Relaxed structures from a DFT study of Mo on Al's site at the 1/2⟨110⟩ edge dislocation in Al (Fm-3m)

They can include metastable forms and reference structures, such as a clean host or a free molecule. Learned potentials proposed many of the starting structures, and made any amorphous part.

The defect in the dipole's cell (Al743Mo), relaxed in PBEsol with the first 504 atoms held:
744
Lattice="44.2214 0 0 0.0733 27.8419 2.4589 0 0 9.8355" pbc="T T T"
Al 5.705 1.381 0.748
Al 17.616 1.38 0.744
Al 8.663 1.494 0.717
Al 11.652 1.538 0.703
Al 14.649 1.497 0.713
Al 38.201 0.826 0.834
Al 41.128 0.952 0.814
Al 23.516 1.069 0.798
Al 44.054 1.094 0.795
Al 2.763 1.239 0.775
Al 20.571 1.227 0.774
Al 29.549 7.71 0.784
Al 32.38 7.662 0.786
Al 35.214 7.672 0.785
Al 38.047 7.735 0.78
Al 26.724 7.805 0.781
Al 40.875 7.838 0.775
Al 23.913 7.932 0.781
Al 43.688 7.966 0.775
Al 2.254 8.104 0.787
Al 21.132 8.079 0.795
Al 18.395 8.247 0.841
Al 4.997 8.258 0.827
Al 7.69 8.405 0.917
Al 15.707 8.394 0.939
Al 10.361 8.413 1.019
Al 13.035 8.398 1.031
Al 7.086 3.719 1.524
Al 16.238 3.718 1.517
Al 10.112 3.793 1.476
Al 13.195 3.79 1.47
Al 33.798 3.027 1.644
Al 27.994 3.139 1.628
Al 30.898 3.052 1.641
Al 36.697 3.073 1.636
Al 39.597 3.172 1.621
Al 25.085 3.265 1.61
Al 42.499 3.298 1.605
Al 1.188 3.435 1.587
Al 22.164 3.411 1.589
Al 4.118 3.578 1.564
Al 19.221 3.568 1.561
Al 39.405 10.11 1.591
Al 42.198 10.234 1.595
Al 0.751 10.38 1.605
Al 22.637 10.352 1.61
Al 3.505 10.539 1.625
Al 19.889 10.521 1.634
Al 0.529 17.454 1.637
Al 3.306 17.599 1.646
Al 6.101 17.719 1.649
Al 17.312 17.719 1.646
Al 8.904 17.8 1.65
Al 11.71 17.828 1.65
Al 14.514 17.8 1.649
Al 6.241 10.697 1.658
Al 17.155 10.689 1.668
Al 8.977 10.79 1.696
Al 11.7 10.8 1.716
Al 14.421 10.78 1.704
Al 11.655 6.036 2.095
Al 8.524 6.027 2.199
Al 14.783 6.018 2.173
Al 5.454 5.922 2.335
Al 17.883 5.912 2.322
Al 32.364 5.342 2.441
Al 29.497 5.393 2.436
Al 35.23 5.352 2.439
Al 38.097 5.42 2.431
Al 26.625 5.492 2.425
Al 40.967 5.527 2.42
Al 23.745 5.62 2.411
Al 43.842 5.652 2.407
Al 2.512 5.784 2.388
Al 20.845 5.761 2.386
Al 40.745 12.508 2.413
Al 43.51 12.657 2.426
Al 2.047 12.819 2.445
Al 21.346 12.799 2.448
Al 1.468 26.739 2.443
Al 22.008 26.727 2.445
Al 4.394 26.88 2.424
Al 19.069 26.879 2.423
Al 7.321 27.003 2.404
Al 16.133 27.007 2.401
Al 4.802 12.976 2.467
Al 18.598 12.964 2.473
Al 7.563 13.094 2.491
Al 10.326 13.146 2.512
Al 13.083 13.143 2.515
Al 15.841 13.085 2.497
Al 43.249 19.729 2.456
Al 1.818 19.867 2.466
Al 4.633 19.992 2.464
Al 18.784 19.995 2.46
Al 7.463 20.091 2.46
Al 10.297 20.148 2.455
Al 13.13 20.15 2.454
Al 15.961 20.096 2.456
Al 42.76 26.595 2.463
Al 22.045 1.147 3.245
Al 1.297 1.166 3.244
Al 4.233 1.311 3.221
Al 19.095 1.305 3.219
Al 7.181 1.444 3.191
Al 16.135 1.446 3.186
Al 10.153 1.526 3.166
Al 13.155 1.528 3.164
Al 30.964 7.679 3.245
Al 33.797 7.66 3.245
Al 36.631 7.697 3.241
Al 28.135 7.753 3.241
Al 39.463 7.782 3.236
Al 25.316 7.866 3.239
Al 42.284 7.9 3.233
Al 0.865 8.034 3.237
Al 22.517 8.003 3.244
Al 42.077 14.936 3.246
Al 39.665 0.886 3.283
Al 42.591 1.023 3.263
Al 3.632 8.179 3.261
Al 19.757 8.16 3.271
Al 6.349 8.34 3.325
Al 17.047 8.333 3.343
Al 0.611 15.098 3.266
Al 20.027 15.244 3.281
Al 3.373 15.255 3.282
Al 6.145 15.385 3.292
Al 17.263 15.379 3.293
Al 8.927 15.467 3.3
Al 11.709 15.494 3.305
Al 14.488 15.464 3.302
Al 0.233 22.114 3.297
Al 3.112 22.243 3.283
Al 5.983 22.359 3.272
Al 8.851 22.444 3.263
Al 14.583 22.448 3.261
Al 17.453 22.364 3.269
Al 11.717 22.477 3.258
Al 9.027 8.428 3.433
Al 11.697 8.394 3.499
Al 14.37 8.41 3.452
Al 11.652 3.796 3.923
Al 2.65 3.506 4.036
Al 20.697 3.488 4.035
Al 17.735 3.647 4
Al 5.596 3.651 4.005
Al 8.59 3.769 3.958
Al 14.726 3.768 3.95
Al 38.005 10.061 4.05
Al 32.348 3.03 4.102
Al 35.247 3.042 4.1
Al 29.447 3.089 4.094
Al 38.147 3.118 4.088
Al 26.541 3.199 4.078
Al 41.047 3.233 4.072
Al 23.627 3.337 4.059
Al 43.952 3.366 4.055
Al 40.803 10.168 4.051
Al 24.019 10.274 4.062
Al 43.587 10.305 4.057
Al 21.261 10.434 4.079
Al 2.13 10.458 4.072
Al 4.874 10.62 4.099
Al 18.521 10.609 4.109
Al 15.787 10.747 4.146
Al 7.609 10.757 4.136
Al 43.371 17.377 4.088
Al 1.915 17.529 4.102
Al 4.702 17.663 4.107
Al 18.706 17.662 4.103
Al 7.502 17.765 4.108
Al 10.307 17.821 4.109
Al 13.113 17.821 4.108
Al 15.914 17.766 4.107
Al 42.873 24.327 4.119
Al 1.567 24.467 4.101
Al 4.472 24.598 4.084
Al 18.979 24.6 4.082
Al 7.372 24.71 4.068
Al 16.072 24.715 4.065
Al 10.271 24.779 4.057
Al 13.17 24.782 4.056
Al 10.341 10.801 4.169
Al 13.059 10.794 4.173
Al 10.096 6.039 4.586
Al 13.213 6.032 4.57
Al 6.968 5.985 4.738
Al 16.353 5.978 4.715
Al 19.376 5.836 4.822
Al 3.973 5.853 4.828
Al 11.724 27.094 4.846
Al 33.797 5.339 4.899
Al 28.062 5.438 4.89
Al 30.931 5.361 4.898
Al 36.663 5.38 4.894
Al 39.532 5.47 4.885
Al 25.187 5.554 4.878
Al 42.403 5.588 4.873
Al 1.063 5.718 4.858
Al 22.299 5.689 4.859
Al 42.129 12.58 4.878
Al 0.669 12.738 4.894
Al 3.424 12.899 4.914
Al 19.973 12.884 4.919
Al 6.181 13.042 4.938
Al 17.221 13.032 4.944
Al 0.419 19.799 4.922
Al 3.223 19.931 4.925
Al 6.047 20.046 4.921
Al 17.374 20.05 4.917
Al 8.88 20.126 4.916
Al 14.546 20.129 4.914
Al 11.713 20.156 4.913
Al 41.292 26.522 4.933
Al 44.226 26.667 4.911
Al 2.931 26.811 4.892
Al 20.538 26.804 4.893
Al 5.857 26.946 4.872
Al 17.601 26.947 4.871
Al 8.787 27.05 4.854
Al 14.664 27.054 4.852
Al 8.945 13.128 4.961
Al 14.462 13.121 4.967
Al 11.705 13.151 4.976
Al 8.663 1.494 5.635
Al 11.652 1.538 5.621
Al 14.649 1.497 5.631
Al 41.128 0.952 5.732
Al 23.516 1.069 5.716
Al 44.054 1.094 5.713
Al 2.763 1.239 5.692
Al 20.571 1.227 5.692
Al 5.705 1.381 5.666
Al 17.616 1.38 5.662
Al 29.549 7.71 5.702
Al 32.38 7.662 5.704
Al 35.214 7.672 5.702
Al 38.047 7.735 5.698
Al 26.724 7.805 5.698
Al 40.875 7.838 5.693
Al 23.913 7.932 5.698
Al 43.688 7.966 5.693
Al 2.254 8.104 5.704
Al 21.132 8.079 5.712
Al 4.997 8.258 5.745
Al 43.454 15.017 5.716
Al 1.99 15.178 5.734
Al 4.758 15.325 5.746
Al 18.647 15.317 5.747
Al 1.674 22.179 5.749
Al 4.548 22.304 5.736
Al 18.89 22.308 5.734
Al 7.418 22.407 5.726
Al 16.018 22.412 5.723
Al 10.284 22.468 5.719
Al 13.15 22.47 5.718
Al 38.201 0.826 5.752
Al 18.395 8.247 5.759
Al 7.69 8.405 5.835
Al 7.536 15.433 5.756
Al 15.876 15.428 5.757
Al 10.318 15.488 5.762
Al 13.099 15.486 5.763
Al 43.008 22.048 5.767
Al 10.361 8.413 5.937
Al 13.035 8.397 5.948
Al 15.707 8.394 5.856
Al 7.086 3.719 6.442
Al 16.238 3.718 6.435
Al 10.112 3.792 6.393
Al 13.195 3.789 6.388
Al 27.994 3.139 6.546
Al 39.597 3.172 6.539
Al 25.085 3.265 6.528
Al 42.499 3.298 6.522
Al 1.188 3.435 6.505
Al 22.164 3.411 6.507
Al 4.118 3.578 6.481
Al 19.221 3.568 6.479
Al 39.405 10.11 6.509
Al 42.198 10.234 6.512
Al 0.751 10.38 6.522
Al 22.637 10.352 6.528
Al 3.505 10.539 6.543
Al 20.435 24.532 6.55
Al 5.922 24.658 6.534
Al 17.525 24.662 6.532
Al 8.822 24.752 6.52
Al 11.72 24.79 6.514
Al 14.621 24.756 6.518
Al 33.798 3.027 6.561
Al 30.898 3.052 6.558
Al 36.697 3.073 6.554
Al 19.889 10.521 6.552
Al 6.241 10.697 6.576
Al 17.155 10.689 6.586
Al 8.977 10.79 6.614
Al 11.7 10.8 6.634
Al 14.421 10.78 6.622
Al 0.529 17.454 6.555
Al 3.306 17.599 6.564
Al 6.101 17.719 6.567
Al 17.312 17.719 6.564
Al 8.904 17.8 6.567
Al 11.71 17.828 6.567
Al 14.514 17.8 6.566
Al 41.407 24.255 6.591
Al 0.112 24.398 6.568
Al 3.02 24.534 6.551
Al 11.655 6.036 7.013
Al 8.525 6.027 7.116
Al 14.782 6.018 7.09
Al 17.883 5.912 7.24
Al 38.097 5.42 7.349
Al 26.625 5.492 7.343
Al 40.967 5.527 7.338
Al 23.745 5.62 7.328
Al 43.842 5.652 7.325
Al 2.512 5.784 7.306
Al 20.845 5.761 7.304
Al 5.454 5.922 7.253
Al 40.745 12.508 7.331
Al 43.51 12.657 7.344
Al 4.394 26.88 7.342
Al 19.069 26.879 7.341
Al 7.321 27.003 7.321
Al 16.133 27.007 7.319
Al 10.255 27.081 7.307
Al 13.195 27.084 7.307
Al 32.364 5.342 7.358
Al 29.497 5.393 7.354
Al 35.23 5.352 7.356
Al 2.047 12.819 7.362
Al 21.346 12.799 7.365
Al 4.802 12.976 7.385
Al 18.598 12.964 7.391
Al 7.563 13.094 7.408
Al 10.326 13.146 7.43
Al 13.083 13.143 7.433
Al 15.841 13.085 7.415
Al 43.249 19.729 7.374
Al 1.818 19.867 7.383
Al 4.633 19.992 7.382
Al 18.784 19.995 7.377
Al 7.463 20.091 7.377
Al 10.297 20.148 7.373
Al 13.13 20.15 7.372
Al 15.961 20.096 7.374
Al 42.76 26.595 7.38
Al 1.468 26.739 7.361
Al 22.008 26.727 7.363
Al 4.233 1.311 8.139
Al 19.095 1.305 8.136
Al 7.181 1.444 8.108
Al 16.135 1.446 8.104
Al 10.153 1.526 8.083
Al 13.154 1.528 8.081
Al 39.665 0.886 8.2
Al 42.591 1.023 8.18
Al 22.045 1.147 8.163
Al 1.297 1.166 8.161
Al 30.964 7.68 8.162
Al 33.797 7.66 8.162
Al 36.631 7.697 8.159
Al 28.135 7.753 8.158
Al 39.463 7.782 8.153
Al 25.316 7.866 8.156
Al 42.284 7.9 8.15
Al 0.865 8.034 8.155
Al 22.518 8.003 8.161
Al 3.632 8.179 8.178
Al 19.757 8.159 8.188
Al 6.349 8.34 8.242
Al 42.077 14.936 8.164
Al 0.611 15.098 8.184
Al 20.027 15.244 8.198
Al 3.373 15.255 8.199
Al 6.145 15.385 8.21
Al 17.263 15.379 8.211
Al 8.927 15.467 8.218
Al 11.709 15.494 8.223
Al 14.488 15.464 8.22
Al 0.233 22.114 8.215
Al 3.112 22.243 8.201
Al 5.983 22.359 8.19
Al 8.851 22.444 8.18
Al 14.583 22.448 8.178
Al 17.453 22.364 8.187
Al 11.717 22.477 8.176
Al 17.047 8.334 8.26
Al 9.026 8.428 8.35
Al 11.697 8.394 8.416
Al 14.37 8.41 8.369
Al 11.652 3.796 8.841
Al 17.735 3.647 8.917
Al 5.597 3.651 8.922
Al 8.59 3.769 8.875
Al 14.726 3.768 8.867
Al 32.348 3.03 9.02
Al 35.247 3.042 9.017
Al 29.447 3.089 9.011
Al 38.147 3.118 9.005
Al 26.541 3.199 8.996
Al 41.047 3.233 8.989
Al 23.627 3.337 8.976
Al 43.952 3.366 8.972
Al 2.649 3.506 8.953
Al 20.697 3.488 8.953
Al 38.005 10.061 8.967
Al 40.803 10.168 8.969
Al 24.019 10.274 8.979
Al 43.587 10.305 8.975
Al 21.261 10.434 8.996
Al 2.13 10.458 8.99
Al 4.874 10.62 9.017
Al 18.522 10.609 9.026
Al 43.371 17.377 9.005
Al 1.915 17.529 9.019
Al 4.702 17.663 9.024
Al 18.706 17.662 9.021
Al 7.502 17.765 9.025
Al 10.307 17.821 9.026
Al 13.113 17.821 9.025
Al 15.914 17.766 9.024
Al 42.874 24.327 9.037
Al 1.567 24.467 9.018
Al 4.472 24.598 9.001
Al 18.979 24.6 8.999
Al 7.372 24.71 8.985
Al 16.072 24.715 8.983
Al 10.271 24.779 8.975
Al 13.17 24.782 8.974
Al 15.787 10.747 9.063
Al 7.609 10.757 9.053
Al 10.341 10.801 9.086
Al 13.059 10.794 9.09
Al 10.095 6.039 9.503
Al 13.213 6.032 9.488
Al 16.352 5.978 9.631
Al 19.376 5.836 9.739
Al 3.973 5.853 9.745
Al 6.968 5.985 9.654
Al 33.797 5.339 9.816
Al 28.062 5.438 9.807
Al 30.931 5.361 9.815
Al 36.663 5.38 9.811
Al 39.532 5.47 9.802
Al 25.187 5.554 9.795
Al 42.403 5.588 9.79
Al 1.063 5.718 9.775
Al 22.299 5.689 9.777
Al 42.129 12.58 9.795
Al 0.669 12.738 9.811
Al 3.424 12.899 9.832
Al 19.973 12.884 9.837
Al 0.419 19.799 9.839
Al 3.223 19.932 9.842
Al 6.047 20.046 9.838
Al 17.374 20.05 9.834
Al 8.88 20.126 9.833
Al 14.546 20.129 9.831
Al 11.713 20.156 9.83
Al 44.226 26.667 9.828
Al 2.931 26.811 9.81
Al 20.538 26.804 9.81
Al 5.857 26.946 9.79
Al 17.601 26.948 9.788
Al 8.787 27.05 9.771
Al 11.724 27.094 9.764
Al 14.664 27.054 9.77
Al 6.181 13.042 9.855
Al 17.221 13.032 9.861
Al 8.945 13.128 9.878
Al 14.462 13.122 9.884
Al 11.705 13.151 9.893
Al 41.292 26.522 9.85
Al 43.454 15.017 10.633
Al 7.418 22.407 10.643
Al 16.018 22.412 10.64
Al 10.284 22.468 10.636
Al 13.15 22.47 10.635
Al 1.99 15.178 10.651
Al 4.758 15.325 10.664
Al 18.647 15.317 10.664
Al 7.536 15.433 10.673
Al 15.876 15.428 10.674
Al 10.318 15.488 10.68
Al 13.099 15.486 10.681
Al 43.008 22.048 10.684
Al 1.674 22.179 10.666
Al 4.548 22.304 10.654
Al 18.89 22.308 10.651
Al 17.525 24.662 11.449
Al 8.822 24.751 11.437
Al 11.72 24.79 11.431
Al 14.621 24.756 11.435
Al 41.407 24.255 11.508
Al 0.112 24.398 11.485
Al 3.02 24.534 11.468
Al 20.435 24.532 11.468
Al 5.922 24.658 11.452
Al 10.255 27.081 12.225
Al 13.195 27.084 12.224
Al 29.396 0.792 0.839
Al 26.461 0.913 0.82
Al 32.328 0.726 0.852
Al 35.269 0.74 0.853
Al 33.814 17.004 1.529
Al 30.993 10.009 1.587
Al 33.796 9.988 1.589
Al 36.602 10.024 1.589
Al 28.195 10.083 1.591
Al 25.407 10.201 1.597
Al 36.526 17.026 1.558
Al 28.312 17.086 1.569
Al 39.255 17.142 1.589
Al 25.594 17.261 1.606
Al 41.994 17.299 1.619
Al 22.86 17.446 1.627
Al 20.095 17.597 1.641
Al 32.444 19.477 2.139
Al 29.775 19.426 2.227
Al 35.109 19.384 2.245
Al 37.787 19.428 2.345
Al 32.403 12.328 2.385
Al 35.183 12.334 2.394
Al 29.63 12.378 2.391
Al 37.968 12.396 2.403
Al 26.857 12.48 2.408
Al 24.095 12.628 2.424
Al 27.104 19.527 2.386
Al 40.495 19.579 2.427
Al 24.373 19.719 2.439
Al 21.592 19.867 2.46
Al 30.885 26.293 2.525
Al 33.89 26.28 2.546
Al 36.875 26.342 2.527
Al 27.923 26.406 2.502
Al 39.824 26.453 2.489
Al 24.957 26.567 2.468
Al 31.038 14.686 3.176
Al 33.795 14.662 3.182
Al 36.56 14.692 3.203
Al 28.279 14.761 3.209
Al 39.322 14.791 3.224
Al 25.52 14.903 3.235
Al 30.862 0.75 3.306
Al 33.8 0.721 3.312
Al 27.928 0.847 3.288
Al 36.737 0.774 3.304
Al 24.987 0.989 3.266
Al 22.776 15.08 3.259
Al 41.554 21.98 3.327
Al 23.229 22.107 3.299
Al 20.332 22.245 3.284
Al 38.576 21.846 3.401
Al 26.171 21.952 3.359
Al 29.214 21.804 3.474
Al 32.374 21.777 3.621
Al 35.505 21.772 3.577
Al 32.43 17.036 3.917
Al 29.712 17.071 3.939
Al 29.595 10.043 4.048
Al 32.393 9.995 4.047
Al 35.198 9.999 4.048
Al 35.154 17.01 3.999
Al 37.883 17.077 4.033
Al 26.97 17.176 4.049
Al 26.8 10.137 4.052
Al 40.623 17.218 4.064
Al 24.239 17.362 4.079
Al 21.481 17.522 4.094
Al 39.929 24.182 4.147
Al 24.841 24.303 4.123
Al 21.898 24.46 4.101
Al 30.825 24.039 4.223
Al 33.905 24.008 4.241
Al 27.813 24.136 4.162
Al 36.945 24.059 4.207
Al 31.111 19.401 4.691
Al 33.78 19.411 4.665
Al 31.016 12.35 4.849
Al 28.437 19.448 4.805
Al 36.449 19.386 4.757
Al 33.792 12.319 4.852
Al 28.243 12.418 4.862
Al 36.574 12.358 4.858
Al 39.357 12.447 4.868
Al 25.475 12.55 4.873
Al 22.72 12.715 4.895
Al 39.136 19.498 4.854
Al 25.744 19.637 4.884
Al 41.865 19.656 4.904
Al 22.986 19.794 4.913
Al 20.193 19.935 4.92
Al 26.437 26.483 4.944
Al 23.482 26.646 4.915
Al 29.4 26.346 4.979
Al 32.384 26.277 4.996
Al 35.379 26.291 5.002
Al 38.346 26.386 4.969
Al 29.657 14.71 5.649
Al 32.418 14.662 5.633
Al 35.174 14.673 5.646
Al 26.457 0.915 5.738
Al 37.938 14.739 5.672
Al 26.901 14.829 5.68
Al 40.699 14.862 5.693
Al 24.152 14.997 5.706
Al 21.404 15.165 5.728
Al 32.329 0.722 5.772
Al 35.27 0.739 5.767
Al 29.397 0.789 5.761
Al 40.079 21.912 5.81
Al 24.682 22.036 5.775
Al 21.775 22.18 5.751
Al 27.703 21.868 5.889
Al 30.753 21.799 5.972
Al 37.025 21.789 5.955
Al 33.839 21.74 6.099
Al 31.069 17.004 6.369
Al 33.771 17.011 6.441
Al 30.993 10.011 6.507
Al 33.794 9.993 6.508
Al 36.601 10.025 6.508
Al 28.197 10.089 6.51
Al 25.407 10.202 6.515
Al 36.502 17.035 6.478
Al 28.355 17.1 6.478
Al 39.246 17.143 6.51
Al 25.62 17.273 6.527
Al 41.993 17.298 6.536
Al 22.868 17.445 6.547
Al 20.098 17.596 6.558
Al 38.443 24.109 6.632
Al 26.324 24.21 6.604
Al 23.361 24.386 6.57
Al 32.339 24.011 6.696
Al 35.407 23.998 6.693
Al 29.316 24.071 6.665
Al 29.79 19.386 7.214
Al 32.419 19.379 7.16
Al 35.104 19.389 7.158
Al 32.399 12.337 7.31
Al 35.181 12.34 7.315
Al 29.634 12.388 7.316
Al 37.965 12.398 7.322
Al 26.86 12.487 7.327
Al 24.097 12.631 7.341
Al 37.782 19.426 7.273
Al 27.102 19.543 7.304
Al 40.493 19.577 7.34
Al 24.375 19.717 7.363
Al 21.595 19.867 7.376
Al 30.89 26.3 7.448
Al 36.859 26.323 7.441
Al 27.917 26.409 7.418
Al 39.821 26.451 7.407
Al 24.96 26.563 7.384
Al 33.877 26.269 7.457
Al 31.039 14.747 8.111
Al 33.791 14.669 8.103
Al 36.552 14.7 8.116
Al 28.283 14.77 8.13
Al 39.32 14.792 8.141
Al 25.529 14.909 8.148
Al 30.861 0.742 8.224
Al 33.8 0.724 8.231
Al 27.929 0.848 8.206
Al 36.735 0.775 8.22
Al 24.992 0.988 8.186
Al 22.778 15.081 8.175
Al 41.555 21.978 8.241
Al 23.228 22.11 8.22
Al 20.33 22.244 8.198
Al 38.588 21.846 8.32
Al 26.16 21.948 8.261
Al 32.309 21.733 8.549
Al 29.368 21.753 8.483
Al 35.438 21.756 8.494
Al 35.132 17.021 8.918
Al 29.719 17.135 8.911
Al 32.414 17.111 8.894
Al 37.877 17.078 8.949
Al 29.597 10.042 8.967
Al 32.391 9.993 8.967
Al 35.196 10.005 8.965
Al 26.802 10.143 8.969
Al 26.984 17.179 8.964
Al 40.621 17.217 8.982
Al 24.241 17.362 8.992
Al 21.482 17.522 9.012
Al 24.838 24.305 9.042
Al 21.899 24.459 9.019
Al 30.845 24.039 9.143
Al 36.944 24.049 9.112
Al 27.827 24.108 9.072
Al 39.935 24.184 9.066
Al 33.878 23.991 9.159
Al 33.756 19.435 9.604
Mo 31.093 19.454 9.595
Al 28.446 19.446 9.722
Al 36.441 19.388 9.673
Al 33.787 12.33 9.77
Al 28.249 12.43 9.78
Al 31.017 12.383 9.768
Al 36.574 12.357 9.774
Al 39.357 12.447 9.783
Al 25.476 12.549 9.79
Al 22.72 12.713 9.81
Al 39.135 19.498 9.772
Al 25.744 19.63 9.796
Al 41.863 19.657 9.821
Al 22.985 19.794 9.831
Al 20.191 19.933 9.837
Al 23.486 26.645 9.831
Al 29.397 26.331 9.895
Al 32.393 26.268 9.921
Al 35.379 26.293 9.906
Al 38.345 26.386 9.879
Al 26.446 26.476 9.856
Al 32.411 14.726 10.553
Al 35.177 14.67 10.567
Al 37.938 14.735 10.587
Al 26.896 14.824 10.597
Al 29.666 14.775 10.57
Al 40.698 14.86 10.611
Al 24.151 14.99 10.621
Al 21.404 15.166 10.647
Al 40.083 21.91 10.731
Al 24.682 22.032 10.693
Al 21.77 22.179 10.666
Al 37.046 21.797 10.848
Al 27.615 21.878 10.761
Al 30.852 21.755 10.987
Al 34.009 21.799 11.011
Al 31.079 17.137 11.298
Al 38.447 24.115 11.546
Al 26.323 24.224 11.518
Al 23.364 24.382 11.49
Al 29.313 24.039 11.557
Al 32.377 24.001 11.623
Al 35.457 24.049 11.602
